Relaxed crystal structures

Ti5Ga3O (P63/mcm), relaxed in r2SCAN:
{"group": "P6_3/mcm", "cell": {"a": 7.536, "c": 5.278}, "sites": [["Ti", "4d", "1/3", "2/3", 0], ["Ti", "6g", 0.2307, 0, 0.25], ["Ga", "6g", 0.5961, 0, 0.25], ["O", "2b", 0, 0, 0]]}
